Relaxed crystal structures

MnNi6Ge6 (P6/mmm), relaxed in r2SCAN:
{"group": "P6/mmm", "cell": {"a": 5.033, "c": 7.688}, "sites": [["Mn", "1a", 0, 0, 0], ["Ni", "6i", 0.5, 0, 0.2505], ["Ge", "2c", "1/3", "2/3", 0], ["Ge", "2d", "1/3", "2/3", 0.5], ["Ge", "2e", 0, 0, 0.3334]]}

Mn4Ni7Ge6 (Im-3m), relaxed in r2SCAN:
{"group": "Im-3m", "cell": {"a": 7.654}, "sites": [["Mn", "8c", 0.25, 0.25, 0.25], ["Ni", "2a", 0, 0, 0], ["Ni", "12d", 0.25, 0, 0.5], ["Ge", "12e", 0.3122, 0, 0]]}

Mn4Ni7Si6 (Im-3m), relaxed in r2SCAN:
{"group": "Im-3m", "cell": {"a": 7.447}, "sites": [["Mn", "8c", 0.25, 0.25, 0.25], ["Ni", "2a", 0, 0, 0], ["Ni", "12d", 0.25, 0, 0.5], ["Si", "12e", 0.3149, 0, 0]]}

Mn4Ni7Sn6 (Im-3m), relaxed in r2SCAN:
{"group": "Im-3m", "cell": {"a": 8.148}, "sites": [["Mn", "8c", 0.25, 0.25, 0.25], ["Ni", "2a", 0, 0, 0], ["Ni", "12d", 0.25, 0, 0.5], ["Sn", "12e", 0.3084, 0, 0]]}

Mn4Ni6CuGe6 (Im-3m), relaxed in r2SCAN:
{"group": "Im-3m", "cell": {"a": 7.711}, "sites": [["Mn", "8c", 0.25, 0.25, 0.25], ["Cu", "2a", 0, 0, 0], ["Ni", "12d", 0.25, 0, 0.5], ["Ge", "12e", 0.3182, 0, 0]]}
